Relaxed structures from a DFT study of interstitial O in amorphous Ga-Zn oxide (Ga:Zn = 1:2)

They can include metastable forms and reference structures, such as a clean host or a free molecule. Learned potentials proposed many of the starting structures, and made any amorphous part.

A periodic cell (Ga24O85Zn48), relaxed in r2SCAN:
157
Lattice="12.5606 0 0 0 12.5606 0 0 0 12.5606" pbc="T T T"
O 3.084 3.398 0.085
O 4.566 5.805 0.132
Zn 7.975 7.298 0.26
Zn 5.343 0.299 0.377
Zn 3.937 10.178 0.414
O 2.04 10.787 0.429
O 12.04 3.803 0.618
Ga 6.035 4.808 0.727
Zn 1.351 4.289 0.768
O 0.218 0.311 0.994
O 9.46 8.293 1.006
Ga 8.098 11.682 0.983
O 3.656 0.946 1.143
Zn 1.043 9.307 1.23
Zn 2.96 6.444 1.313
O 6.913 0.474 1.403
Ga 11.345 11.754 1.376
Zn 12.482 2.082 1.562
O 11.683 9.941 1.579
O 6.931 6.164 1.661
O 7.263 10.231 1.73
Zn 2.161 12.304 1.679
Ga 3.619 2.688 1.78
O 5.523 3.46 1.863
O 9.633 12.167 1.861
O 3.86 7.91 1.996
Zn 5.715 7.646 2.127
Zn 11.11 4.492 2.171
O 4.208 10.704 2.235
O 1.668 2.803 2.256
Zn 10.338 7.33 2.304
O 1.849 5.507 2.645
Zn 8.265 9.123 2.935
Ga 5.871 10.448 2.905
O 11.284 2.613 2.976
O 1.183 8.746 3.04
O 11.551 6.184 3.104
O 9.297 4.548 3.161
Zn 3.1 9.2 3.187
Zn 6.84 0.797 3.282
Zn 7.842 5.845 3.377
Zn 12.018 9.705 3.482
Zn 9.434 2.713 3.57
O 3.775 3.318 3.633
Zn 0.804 6.909 3.629
O 11.772 11.735 3.563
O 2.241 12.318 3.618
Ga 5.584 3.65 3.741
Ga 2.077 3.991 3.667
O 8.897 7.464 3.698
O 6.171 8.768 3.683
Zn 9.793 11.95 3.877
O 8.762 1.096 4.213
O 6.035 11.772 4.173
O 8.747 10.405 4.365
O 6.145 2.102 4.516
O 6.421 5.106 4.485
Zn 3.924 11.811 4.506
Ga 0.71 12.178 4.572
Zn 12.154 2.646 4.663
Zn 10.281 5.626 4.679
O 3.589 9.88 4.894
O 11.304 9.005 5.051
O 1.306 3.586 5.241
Zn 9.41 8.561 5.399
Zn 5.087 8.74 5.43
O 11.158 4.085 5.496
O 1.069 6.726 5.499
O 0.306 1.112 5.566
O 4.443 6.926 5.551
Zn 7.296 10.958 5.576
Zn 7.933 1.416 5.88
O 0.948 10.846 5.9
Zn 0.305 5.082 6.018
Ga 5.85 5.942 6.068
Zn 5.06 1.747 6.202
O 9.87 6.75 6.189
O 4.256 12.536 6.279
Zn 2.362 9.716 6.371
Ga 11.916 10.061 6.391
Zn 1.861 1.973 6.533
Zn 2.728 6.801 6.451
O 5.871 10.059 6.732
O 10.976 11.633 6.706
O 8.082 12.303 6.928
O 3.553 2.603 7.018
O 8.747 9.533 6.99
O 8.617 4.37 7.055
O 7.006 7.056 7.054
O 6.759 2.074 7.18
Zn 11.802 0.751 7.272
Zn 10.518 3.887 7.324
O 5.487 4.615 7.318
Zn 11.321 7.146 7.526
O 2.998 8.438 7.494
Ga 9.384 11.173 7.512
Ga 8.62 6.182 7.568
Ga 4.934 11.457 7.576
O 2.481 5.265 7.775
O 12.067 5.298 7.809
O 11.919 8.968 7.872
Zn 7.15 9.067 7.91
O 10.575 2.081 7.98
Ga 7.089 3.78 7.97
O 0.985 1.103 8.127
Ga 3.845 4.061 8.072
Zn 7.403 0.918 8.76
O 9.832 6.84 8.784
Ga 0.997 5.324 8.912
O 6.107 12.042 8.938
O 3.586 11.479 8.956
O 7.435 5.409 9.131
Zn 1.794 12.167 9.088
Zn 6.236 6.875 9.245
O 10.025 10.934 9.236
Zn 2.987 7.848 9.263
Ga 11.494 9.792 9.467
O 7.28 2.843 9.57
Zn 0.793 2.186 9.726
O 1.256 6.979 9.688
O 6.675 8.715 9.683
Ga 10.135 2.062 9.789
O 4.055 3.737 9.866
O 0.382 10.907 9.874
O 4.464 6.722 10.03
O 8.912 0.731 10.071
O 0.851 4.022 10.186
Ga 4.81 12.058 10.252
O 9.82 3.772 10.419
Zn 5.651 2.878 10.617
Ga 10.121 6.908 10.563
O 11.681 1.772 10.75
Ga 8.132 4.522 10.652
O 10.64 8.706 10.694
O 3.123 9.233 10.677
O 1.736 0.709 10.803
Ga 9.524 11.742 10.822
O 4.86 1.15 11.138
Zn 3.34 4.866 11.245
Zn 1.445 10.094 11.228
Zn 11.614 4.065 11.268
O 11.579 6.062 11.316
Zn 6.726 9.79 11.284
Ga 0.632 6.919 11.418
Zn 12.522 0.136 11.483
O 8.705 6.169 11.476
Ga 4.875 7.367 11.693
Zn 3.028 1.67 11.759
O 6.755 4.047 11.825
O 5.213 11.113 11.798
O 8.15 11.05 11.806
O 3.433 8.551 11.973
O 10.977 11.512 11.968
O 0.429 8.584 12.126
O 1.894 5.893 12.307
O 6.27 8.229 12.496
Zn 10.902 9.202 12.51

A periodic cell (Ga24O85Zn48), relaxed in HSE06:
157
Lattice="12.5606 0 0 0 12.5606 0 0 0 12.5606" pbc="T T T"
O 3.075 3.395 0.096
O 4.574 5.801 0.124
Zn 7.977 7.288 0.255
Zn 5.35 0.311 0.366
Zn 3.925 10.198 0.394
O 2.028 10.788 0.429
O 12.039 3.802 0.623
Ga 6.039 4.805 0.726
Zn 1.346 4.293 0.785
O 0.202 0.311 1.002
O 9.466 8.271 0.995
Ga 8.095 11.687 0.983
O 3.658 0.948 1.141
Zn 1.024 9.317 1.228
Zn 2.968 6.428 1.316
O 6.913 0.476 1.402
Ga 11.333 11.746 1.354
Zn 12.477 2.085 1.573
O 11.672 9.944 1.581
O 6.927 6.162 1.655
O 7.265 10.241 1.733
Zn 2.157 12.309 1.685
Ga 3.617 2.687 1.778
O 9.633 12.172 1.85
O 5.525 3.464 1.861
O 3.859 7.892 1.999
Zn 5.714 7.657 2.106
Zn 11.104 4.489 2.173
O 4.208 10.693 2.22
O 1.669 2.787 2.263
Zn 10.313 7.328 2.327
O 1.841 5.485 2.631
Ga 5.865 10.455 2.894
O 11.283 2.616 2.985
O 1.182 8.742 3.031
Zn 8.241 9.133 2.966
O 11.544 6.18 3.099
O 9.288 4.55 3.159
Zn 3.101 9.196 3.172
Zn 6.835 0.796 3.286
Zn 7.832 5.84 3.372
Zn 9.431 2.708 3.541
Zn 12.045 9.726 3.491
O 3.776 3.335 3.611
Zn 0.8 6.899 3.613
O 11.773 11.736 3.574
O 2.235 12.309 3.625
Ga 5.581 3.652 3.735
Ga 2.076 3.981 3.662
O 8.88 7.467 3.704
O 6.168 8.778 3.669
Zn 9.792 11.955 3.863
O 8.752 1.103 4.204
O 6.028 11.769 4.163
O 8.744 10.419 4.369
O 6.133 2.108 4.509
O 6.412 5.103 4.486
Zn 3.92 11.806 4.517
Ga 0.706 12.18 4.58
Zn 12.158 2.649 4.671
Zn 10.29 5.618 4.68
O 3.59 9.874 4.883
O 11.304 9.019 5.05
O 1.314 3.577 5.234
Zn 9.42 8.559 5.404
Zn 5.09 8.743 5.417
O 11.17 4.088 5.502
O 1.095 6.701 5.472
O 0.306 1.111 5.569
O 4.461 6.929 5.57
Zn 7.294 10.965 5.577
Zn 7.942 1.41 5.883
O 0.939 10.838 5.893
Zn 0.325 5.074 6.023
Ga 5.857 5.935 6.074
Zn 5.067 1.756 6.21
O 9.871 6.746 6.189
Zn 2.357 9.701 6.347
O 4.267 12.54 6.281
Ga 11.91 10.065 6.395
Zn 1.866 1.976 6.542
Zn 2.736 6.793 6.451
O 5.864 10.066 6.733
O 10.982 11.632 6.734
O 8.092 12.302 6.927
O 3.559 2.612 7.025
O 8.745 9.541 6.986
O 8.622 4.373 7.064
O 7.013 7.046 7.06
O 6.772 2.083 7.176
Zn 11.809 0.758 7.278
Zn 10.526 3.894 7.325
O 5.495 4.613 7.325
Zn 11.316 7.147 7.531
O 2.963 8.432 7.494
Ga 9.386 11.17 7.515
Ga 8.624 6.18 7.567
Ga 4.935 11.467 7.578
O 2.486 5.258 7.783
O 12.083 5.308 7.804
O 11.907 8.974 7.873
Zn 7.145 9.07 7.899
O 10.589 2.094 7.992
Ga 7.096 3.783 7.975
O 0.993 1.106 8.13
Ga 3.853 4.064 8.078
Zn 7.406 0.925 8.758
O 9.833 6.825 8.785
Ga 1.001 5.325 8.913
O 6.105 12.054 8.934
O 3.592 11.498 8.955
O 7.438 5.401 9.137
Zn 1.79 12.17 9.106
Zn 6.256 6.882 9.249
O 10.011 10.924 9.241
Zn 2.992 7.838 9.259
Ga 11.487 9.797 9.466
O 7.277 2.841 9.567
Zn 0.783 2.183 9.73
O 1.264 6.966 9.699
O 6.701 8.72 9.68
Ga 10.133 2.065 9.793
O 4.062 3.748 9.87
O 0.38 10.897 9.875
O 4.485 6.742 10.03
O 8.922 0.729 10.062
O 0.842 4.022 10.175
Ga 4.816 12.07 10.245
O 9.812 3.763 10.436
Zn 5.657 2.887 10.618
Ga 10.125 6.907 10.559
Ga 8.135 4.524 10.656
O 10.649 8.7 10.688
O 3.104 9.212 10.693
O 1.73 0.719 10.811
O 11.675 1.777 10.752
Ga 9.519 11.743 10.82
O 4.862 1.154 11.133
Zn 1.425 10.071 11.233
Zn 11.611 4.065 11.273
Zn 3.336 4.856 11.259
O 11.578 6.062 11.311
Zn 6.729 9.792 11.283
Ga 0.633 6.906 11.42
Zn 12.516 0.158 11.499
O 8.709 6.17 11.466
Ga 4.869 7.367 11.697
Zn 3.036 1.667 11.763
O 6.768 4.044 11.833
O 5.21 11.122 11.784
O 8.147 11.065 11.808
O 3.439 8.562 11.954
O 10.972 11.521 11.96
O 0.421 8.564 12.136
O 1.894 5.89 12.309
O 6.269 8.223 12.49
Zn 10.899 9.174 12.515

A periodic cell (Ga24O85Zn48, charge -1, net moment 1 μB), relaxed in r2SCAN:
157
Lattice="12.5606 0 0 0 12.5606 0 0 0 12.5606" pbc="T T T"
O 1.81 5.749 0.03
O 3.089 3.225 0.063
O 4.462 5.883 0.092
Zn 7.89 7.327 0.253
Zn 3.866 9.897 0.325
Zn 5.186 12.554 0.293
O 1.983 10.589 0.446
O 12.127 3.737 0.669
Ga 5.908 4.857 0.704
O 3.491 0.758 0.881
Zn 1.464 4.028 0.936
O 0.149 0.271 1.01
O 9.435 8.212 1.003
Ga 8.084 11.711 0.951
O 6.784 0.417 1.21
Zn 0.973 9.159 1.313
Zn 12.157 1.975 1.483
Zn 3.003 6.389 1.515
Ga 11.293 11.668 1.458
O 6.847 6.196 1.638
O 11.614 9.848 1.631
Zn 2.083 12.171 1.585
Ga 3.72 2.421 1.744
O 3.747 8.145 1.698
O 7.303 10.225 1.7
O 9.593 12.224 1.875
O 5.162 3.752 1.996
Zn 5.641 7.78 1.954
O 4.313 10.791 2.056
Zn 11.183 4.528 2.229
Zn 10.383 7.317 2.334
O 2.095 2.958 2.515
Zn 8.362 9.215 2.908
Ga 5.911 10.504 2.871
Zn 6.446 0.925 3.04
O 11.238 2.675 2.964
O 11.708 6.234 3.087
O 1.22 8.733 3.144
Zn 3.095 9.405 3.1
O 4.479 1.357 3.191
O 9.373 4.714 3.171
O 2.373 5.633 3.176
Zn 7.869 5.978 3.348
Zn 12.029 9.659 3.539
O 11.759 11.679 3.532
O 2.144 12.134 3.502
Zn 9.265 2.809 3.64
O 6.098 8.78 3.586
O 7.248 2.518 3.734
O 8.94 7.575 3.7
Ga 5.866 3.722 3.776
Zn 0.941 6.883 3.812
Ga 2.609 3.979 3.994
Zn 9.823 12.079 3.997
O 6.133 11.843 4.119
Zn 3.945 12.081 4.319
O 8.78 10.485 4.365
O 6.49 5.292 4.528
Zn 12.191 2.649 4.612
O 4.277 3.331 4.648
Ga 0.685 12.138 4.559
Zn 10.369 5.63 4.689
O 9.55 1.258 4.758
O 3.633 10.027 4.825
O 11.303 8.968 5.097
O 1.428 3.516 5.315
Zn 5.084 8.805 5.314
Zn 9.407 8.575 5.424
O 0.305 1.093 5.527
O 11.279 4.114 5.508
Zn 7.331 11.047 5.565
O 0.957 6.784 5.715
O 4.398 7.052 5.713
Zn 8.088 1.473 5.856
O 0.951 10.828 5.901
Zn 0.445 4.998 6.104
Ga 5.792 5.988 6.109
O 4.21 0.118 6.157
Zn 4.773 2.007 6.221
O 9.86 6.73 6.183
Zn 2.478 9.793 6.336
Ga 11.955 10.007 6.43
Zn 1.786 1.937 6.647
Zn 2.666 6.915 6.6
O 5.848 10.123 6.644
O 6.628 2.216 6.723
O 10.973 11.563 6.703
O 8.617 4.326 7.047
O 8.688 9.556 6.971
O 8.108 12.353 7.034
O 7.006 7.032 7.124
Zn 11.684 0.749 7.168
Zn 10.529 3.849 7.28
O 5.409 4.632 7.335
Ga 4.866 11.544 7.42
O 3.388 2.509 7.461
Zn 11.359 7.064 7.474
Ga 9.395 11.146 7.541
Ga 8.625 6.13 7.556
O 2.792 8.558 7.652
O 2.443 5.302 7.825
Ga 7.028 3.714 7.865
O 12.08 5.235 7.867
O 11.9 8.889 7.885
Zn 7.057 9.089 7.856
O 10.57 2.089 8.039
O 0.84 0.959 8.136
Ga 3.803 4.122 8.203
Zn 7.401 0.804 8.693
O 9.85 6.74 8.78
O 3.522 11.433 8.823
O 6.036 12.009 8.816
Ga 0.98 5.285 8.993
O 7.397 5.273 9.148
Zn 1.694 12.021 9.075
Zn 6.289 6.838 9.235
O 10.103 10.884 9.249
O 7.11 2.621 9.359
Zn 2.971 7.895 9.391
Ga 11.528 9.681 9.496
Zn 0.708 2.095 9.692
O 6.753 8.687 9.653
Ga 10.074 2.02 9.828
O 4.501 6.732 9.914
O 1.31 6.865 9.895
O 4.069 3.815 9.981
O 0.505 10.628 9.955
O 8.899 0.648 10.079
Ga 4.749 11.998 10.127
O 0.852 3.922 10.213
Zn 5.62 2.794 10.581
O 9.701 3.679 10.552
Ga 10.115 6.834 10.559
Ga 8.083 4.554 10.724
O 10.64 8.617 10.708
O 1.641 0.602 10.754
O 11.622 1.754 10.829
Ga 9.535 11.666 10.826
O 4.808 1.058 11.029
Zn 6.7 9.767 11.228
Zn 11.607 3.925 11.311
O 11.522 5.915 11.339
O 3.271 8.684 11.311
Zn 1.548 9.713 11.268
Zn 3.245 4.785 11.385
Zn 12.494 0.052 11.515
O 8.638 6.201 11.468
Zn 2.984 1.58 11.622
Ga 0.59 6.715 11.588
Ga 4.663 7.451 11.592
O 5.098 10.965 11.635
O 8.144 10.992 11.793
O 6.689 3.992 11.855
O 10.973 11.431 11.996
O 0.352 8.391 12.249
O 6.121 8.233 12.452
Zn 10.876 9.12 12.528

A periodic cell (Ga24O85Zn48, charge -1, net moment 1 μB), relaxed in HSE06:
157
Lattice="12.5606 0 0 0 12.5606 0 0 0 12.5606" pbc="T T T"
O 3.074 3.232 0.042
O 1.814 5.757 0.027
O 4.473 5.886 0.085
Zn 5.202 0.024 0.268
Zn 7.899 7.319 0.252
Zn 3.862 9.912 0.32
O 1.981 10.598 0.451
O 12.118 3.736 0.672
Ga 5.913 4.86 0.697
O 3.505 0.775 0.877
Zn 1.454 4.034 0.914
O 0.138 0.275 1.026
O 9.453 8.181 0.985
Ga 8.089 11.7 0.951
O 6.794 0.405 1.207
Zn 0.96 9.175 1.305
Zn 12.132 1.978 1.489
Zn 3.012 6.384 1.509
Ga 11.296 11.656 1.453
O 6.847 6.194 1.633
O 11.612 9.844 1.635
Zn 2.106 12.182 1.596
Ga 3.708 2.447 1.715
O 3.757 8.139 1.684
O 7.305 10.228 1.712
Zn 5.649 7.79 1.941
O 9.6 12.213 1.866
O 5.153 3.759 1.978
O 4.298 10.785 2.065
Zn 11.173 4.528 2.231
Zn 10.362 7.32 2.359
O 2.093 2.965 2.497
Ga 5.901 10.52 2.859
Zn 6.463 0.926 3.035
O 11.225 2.68 2.97
Zn 8.312 9.227 2.972
O 11.701 6.23 3.087
O 1.226 8.724 3.129
Zn 3.1 9.387 3.091
O 4.471 1.371 3.174
O 9.371 4.725 3.175
O 2.381 5.623 3.164
Zn 7.862 5.973 3.347
Zn 12.061 9.668 3.547
O 11.765 11.675 3.534
O 2.144 12.146 3.519
Zn 9.242 2.808 3.619
O 6.097 8.798 3.578
O 7.234 2.54 3.687
O 8.923 7.58 3.709
Ga 5.852 3.729 3.759
Zn 0.945 6.869 3.796
Ga 2.609 3.972 3.981
Zn 9.828 12.08 3.984
O 6.119 11.85 4.11
O 8.765 10.506 4.389
Zn 3.931 12.034 4.355
O 6.48 5.289 4.522
Zn 12.184 2.654 4.615
O 4.273 3.321 4.618
Ga 0.681 12.144 4.563
O 9.522 1.256 4.739
Zn 10.377 5.621 4.694
O 3.621 10 4.828
O 11.296 8.983 5.092
O 1.428 3.515 5.3
Zn 5.085 8.802 5.314
Zn 9.415 8.567 5.44
O 0.295 1.093 5.526
O 11.287 4.115 5.523
Zn 7.315 11.062 5.572
O 0.986 6.771 5.695
O 4.417 7.047 5.717
Zn 8.107 1.46 5.889
O 0.936 10.819 5.891
Zn 0.454 5 6.105
Ga 5.8 5.976 6.109
O 4.23 0.113 6.166
Zn 4.779 2.011 6.208
O 9.858 6.723 6.188
Zn 2.449 9.768 6.327
Ga 11.94 10.011 6.429
Zn 1.782 1.948 6.643
Zn 2.682 6.9 6.6
O 5.846 10.127 6.647
O 6.635 2.237 6.698
O 10.973 11.564 6.728
O 8.695 9.551 6.985
O 8.622 4.326 7.062
O 7.009 7.018 7.127
O 8.111 12.348 7.053
Zn 11.692 0.751 7.179
Zn 10.536 3.854 7.292
O 5.416 4.63 7.338
O 3.394 2.516 7.44
Ga 4.87 11.544 7.433
Zn 11.345 7.064 7.489
Ga 9.396 11.137 7.55
Ga 8.624 6.125 7.559
O 2.799 8.546 7.648
O 2.449 5.292 7.833
Ga 7.032 3.708 7.862
O 12.093 5.246 7.866
O 11.89 8.895 7.881
Zn 7.057 9.083 7.851
O 0.848 0.969 8.133
O 10.574 2.092 8.055
Ga 3.81 4.115 8.197
Zn 7.409 0.783 8.725
O 9.845 6.721 8.786
O 3.525 11.446 8.825
O 6.038 11.996 8.827
Ga 0.985 5.286 8.993
Zn 1.69 12.028 9.088
O 7.393 5.26 9.155
Zn 6.293 6.833 9.24
O 7.109 2.607 9.344
O 10.102 10.88 9.256
Zn 2.98 7.883 9.388
Ga 11.532 9.685 9.493
O 6.753 8.685 9.647
Zn 0.693 2.092 9.698
Ga 10.069 2.02 9.838
O 4.509 6.735 9.931
O 1.32 6.856 9.899
O 0.516 10.611 9.942
O 4.077 3.813 9.971
O 8.911 0.641 10.094
Ga 4.749 11.995 10.127
O 0.835 3.923 10.201
Zn 5.631 2.8 10.571
O 9.693 3.67 10.567
Ga 10.119 6.837 10.559
Ga 8.088 4.559 10.727
O 10.652 8.614 10.699
O 1.631 0.611 10.757
O 11.613 1.757 10.835
Ga 9.543 11.658 10.833
O 4.814 1.057 11.016
Zn 6.701 9.768 11.222
Zn 11.601 3.932 11.313
O 11.526 5.923 11.334
O 3.279 8.694 11.305
Zn 1.545 9.711 11.277
Zn 3.267 4.793 11.38
Zn 12.49 0.077 11.54
O 8.642 6.202 11.457
Zn 2.994 1.575 11.613
Ga 0.594 6.714 11.585
Ga 4.662 7.463 11.6
O 5.101 10.974 11.634
O 8.151 10.989 11.796
O 6.699 3.992 11.857
O 10.979 11.433 11.996
O 0.355 8.385 12.246
O 6.128 8.233 12.446
Zn 10.878 9.099 12.53

A periodic cell (Ga24O85Zn48, charge -2), relaxed in r2SCAN:
157
Lattice="12.5606 0 0 0 12.5606 0 0 0 12.5606" pbc="T T T"
O 4.467 5.873 0.059
O 3.062 3.231 0.192
Zn 7.864 7.333 0.257
Zn 3.898 9.86 0.298
Zn 5.145 12.504 0.344
O 2.012 10.548 0.424
Ga 5.872 4.827 0.731
O 3.432 0.707 0.826
O 12.255 3.752 0.751
Ga 8.094 11.681 0.941
O 9.437 8.193 0.989
O 0.189 0.305 1.066
O 6.797 0.389 1.161
Zn 1.556 4.194 1.151
Zn 0.964 9.166 1.297
Zn 3.023 6.45 1.429
Ga 11.303 11.729 1.467
O 6.83 6.19 1.635
O 11.619 9.895 1.601
Zn 2.075 12.122 1.567
O 3.756 8.158 1.75
O 7.318 10.197 1.697
Zn 0.037 2.054 1.763
Ga 3.715 2.269 1.844
O 9.583 12.202 1.894
O 5.125 3.743 2.028
Zn 5.647 7.779 1.96
O 4.358 10.794 2.001
Zn 11.182 4.471 2.227
Zn 10.35 7.27 2.312
O 2.013 2.732 2.611
O 2.18 5.417 2.889
Zn 8.326 9.176 2.945
Ga 5.925 10.511 2.874
Zn 6.454 0.927 2.988
O 11.276 2.637 3.001
O 9.377 4.678 3.141
O 11.677 6.212 3.078
O 1.214 8.722 3.119
Zn 3.072 9.484 3.099
O 4.574 1.381 3.251
Zn 7.846 5.915 3.337
Zn 12.003 9.65 3.511
O 11.755 11.671 3.544
O 2.143 12.051 3.486
Zn 9.271 2.777 3.624
O 6.135 8.781 3.584
Zn 0.931 6.839 3.689
O 8.932 7.521 3.7
O 7.247 2.501 3.787
Ga 5.779 3.637 3.809
Ga 2.559 3.907 4.006
Zn 9.813 12.061 4.002
O 6.212 11.834 4.112
Zn 3.99 12.261 4.233
O 8.81 10.435 4.388
O 6.515 5.219 4.535
Ga 0.696 12.115 4.56
Zn 12.138 2.628 4.69
Zn 10.329 5.641 4.673
O 9.532 1.238 4.767
O 4.211 3.617 4.799
O 3.682 10.061 4.803
O 11.319 8.941 5.084
O 1.371 3.502 5.341
Zn 5.106 8.823 5.307
Zn 9.414 8.574 5.426
O 0.311 1.061 5.542
O 11.24 4.138 5.521
O 1.088 6.71 5.569
Zn 7.349 11.055 5.567
O 4.431 7.059 5.663
Zn 7.997 1.495 5.774
O 0.959 10.805 5.899
O 4.2 0.161 6.133
Zn 0.409 5.029 6.079
Ga 5.783 5.943 6.071
Zn 4.709 2.079 6.171
O 9.839 6.727 6.196
Zn 2.527 9.812 6.297
Ga 11.964 9.987 6.418
Zn 2.714 6.906 6.562
Zn 1.778 1.938 6.665
O 6.576 2.222 6.724
O 5.848 10.149 6.651
O 10.985 11.546 6.706
O 8.696 9.55 6.991
O 8.126 12.364 7.026
O 8.597 4.316 7.058
O 6.985 7.018 7.113
Zn 11.683 0.733 7.187
Zn 10.503 3.85 7.282
O 5.407 4.654 7.377
Ga 4.861 11.595 7.399
O 3.367 2.518 7.499
Zn 11.302 7.058 7.52
Ga 9.402 11.147 7.545
Ga 8.595 6.12 7.564
O 2.787 8.554 7.611
O 2.47 5.34 7.834
Ga 7.007 3.705 7.876
O 12.09 5.26 7.856
O 11.872 8.871 7.871
Zn 7.045 9.11 7.854
O 10.599 2.106 8.057
O 0.831 0.966 8.152
Ga 3.801 4.134 8.232
Zn 7.42 0.812 8.672
O 9.819 6.717 8.803
O 3.521 11.471 8.814
O 6.036 12.036 8.804
Ga 0.995 5.323 8.975
Zn 1.684 12.03 9.11
O 7.389 5.269 9.163
Zn 6.273 6.836 9.169
O 10.126 10.889 9.253
O 7.11 2.613 9.365
Zn 2.954 7.905 9.358
Ga 11.54 9.668 9.492
O 6.766 8.676 9.645
Zn 0.748 2.148 9.675
Ga 10.077 2.071 9.841
O 4.494 6.751 9.845
O 1.248 6.936 9.845
O 0.546 10.567 9.902
O 4.078 3.82 10.012
O 8.933 0.667 10.068
Ga 4.753 12.029 10.123
O 0.945 3.97 10.212
Zn 5.627 2.783 10.604
O 9.692 3.708 10.586
Ga 10.109 6.816 10.581
Ga 8.067 4.561 10.746
O 10.643 8.608 10.709
O 1.622 0.646 10.76
O 11.649 1.879 10.83
Ga 9.565 11.69 10.825
O 4.788 1.072 11.038
Zn 6.709 9.769 11.21
O 11.524 5.889 11.341
O 3.275 8.65 11.308
Zn 1.556 9.698 11.255
Zn 11.673 3.901 11.408
Zn 3.154 4.701 11.41
O 8.629 6.205 11.489
Ga 4.68 7.414 11.536
Zn 12.487 0.223 11.6
Ga 0.579 6.73 11.553
O 5.113 10.96 11.605
Zn 2.971 1.617 11.662
O 8.191 10.961 11.782
O 6.685 3.982 11.88
O 11.008 11.539 11.994
O 0.331 8.392 12.243
O 6.102 8.232 12.433
O 1.832 5.798 12.523
Zn 10.876 9.11 12.536

A periodic cell (Ga24O85Zn48, charge -2), relaxed in HSE06:
157
Lattice="12.5606 0 0 0 12.5606 0 0 0 12.5606" pbc="T T T"
O 4.482 5.878 0.061
O 3.067 3.23 0.187
Zn 7.873 7.322 0.256
Zn 3.891 9.882 0.288
Zn 5.167 12.541 0.298
O 2.005 10.553 0.426
Ga 5.88 4.829 0.732
O 3.446 0.712 0.819
O 12.255 3.753 0.755
Ga 8.098 11.677 0.942
O 9.453 8.16 0.975
O 0.182 0.305 1.076
Zn 1.558 4.193 1.138
O 6.807 0.388 1.151
Zn 0.952 9.179 1.293
Zn 3.031 6.438 1.432
Ga 11.302 11.719 1.454
O 6.831 6.191 1.633
O 11.616 9.893 1.602
Zn 2.09 12.128 1.572
O 3.762 8.146 1.742
O 7.318 10.206 1.707
Zn 0.028 2.057 1.765
Ga 3.711 2.274 1.835
Zn 5.651 7.79 1.946
O 9.588 12.195 1.885
O 5.126 3.748 2.02
O 4.34 10.783 2.006
Zn 11.181 4.471 2.233
Zn 10.322 7.266 2.342
O 2.013 2.735 2.598
O 2.181 5.407 2.882
Ga 5.912 10.526 2.862
Zn 6.443 0.935 2.972
O 11.271 2.641 3.004
Zn 8.279 9.191 3.001
O 9.373 4.687 3.145
O 11.669 6.208 3.084
O 1.217 8.713 3.108
Zn 3.081 9.462 3.095
O 4.569 1.392 3.238
Zn 7.837 5.912 3.341
Zn 12.032 9.659 3.518
O 11.761 11.667 3.546
O 2.137 12.076 3.495
Zn 9.255 2.774 3.599
O 6.13 8.799 3.575
Zn 0.927 6.829 3.684
O 8.909 7.529 3.71
O 7.237 2.51 3.763
Ga 5.771 3.639 3.799
Ga 2.557 3.901 3.996
Zn 9.819 12.062 3.987
O 6.2 11.841 4.099
Zn 3.984 12.276 4.231
O 8.797 10.454 4.411
O 6.507 5.213 4.536
Ga 0.691 12.12 4.564
O 9.515 1.237 4.748
Zn 12.129 2.629 4.694
Zn 10.338 5.625 4.681
O 4.207 3.614 4.782
O 3.668 10.041 4.804
O 11.312 8.956 5.082
O 1.373 3.494 5.33
Zn 5.1 8.824 5.303
Zn 9.419 8.569 5.438
O 0.3 1.059 5.544
O 11.248 4.134 5.537
O 1.108 6.692 5.557
Zn 7.332 11.071 5.568
O 4.448 7.055 5.671
Zn 8.003 1.492 5.78
O 0.943 10.798 5.889
O 4.213 0.164 6.131
Zn 0.423 5.02 6.085
Ga 5.789 5.934 6.075
Zn 4.719 2.085 6.176
O 9.838 6.721 6.198
Zn 2.5 9.792 6.286
Ga 11.95 9.993 6.42
Zn 2.724 6.894 6.561
O 5.844 10.156 6.649
Zn 1.775 1.941 6.665
O 6.586 2.239 6.713
O 10.984 11.547 6.734
O 8.703 9.544 7.005
O 8.129 12.36 7.031
O 8.603 4.319 7.075
O 6.988 7.005 7.118
Zn 11.687 0.736 7.198
Zn 10.511 3.858 7.297
O 5.41 4.651 7.381
Ga 4.86 11.6 7.396
O 3.369 2.527 7.488
Zn 11.294 7.062 7.527
Ga 8.597 6.119 7.566
O 2.791 8.545 7.606
Ga 9.399 11.139 7.55
O 2.475 5.333 7.846
Zn 7.042 9.107 7.846
Ga 7.012 3.706 7.879
O 12.103 5.274 7.853
O 11.865 8.879 7.871
O 10.61 2.115 8.076
O 0.837 0.969 8.151
Ga 3.806 4.129 8.232
Zn 7.426 0.802 8.683
O 9.819 6.7 8.807
O 3.522 11.486 8.808
O 6.031 12.038 8.797
Ga 0.998 5.324 8.977
Zn 1.677 12.033 9.123
O 7.385 5.258 9.173
Zn 6.277 6.833 9.176
O 10.114 10.881 9.26
O 7.108 2.604 9.356
Zn 2.965 7.888 9.352
Ga 11.537 9.673 9.491
O 6.759 8.679 9.636
Zn 0.728 2.143 9.679
Ga 10.073 2.072 9.852
O 4.503 6.749 9.867
O 1.259 6.927 9.852
O 0.547 10.558 9.902
O 4.078 3.813 10.009
O 8.94 0.662 10.07
Ga 4.753 12.028 10.11
O 0.92 3.968 10.197
Zn 5.637 2.791 10.599
O 9.683 3.698 10.604
Ga 10.115 6.817 10.579
O 10.655 8.602 10.703
O 1.616 0.658 10.764
O 11.639 1.878 10.837
Ga 8.072 4.566 10.752
Ga 9.567 11.688 10.829
O 4.796 1.069 11.026
Zn 6.71 9.77 11.203
O 11.528 5.894 11.339
O 3.283 8.662 11.303
Zn 1.546 9.685 11.263
Zn 11.671 3.904 11.411
Zn 3.191 4.71 11.421
O 8.634 6.206 11.477
Ga 4.677 7.427 11.548
Zn 12.484 0.244 11.619
Ga 0.586 6.72 11.553
O 5.114 10.969 11.592
Zn 2.981 1.617 11.656
O 8.191 10.968 11.783
O 6.693 3.984 11.886
O 11.005 11.551 11.993
O 0.334 8.375 12.248
O 6.11 8.233 12.429
O 1.842 5.797 12.518
Zn 10.882 9.073 12.542
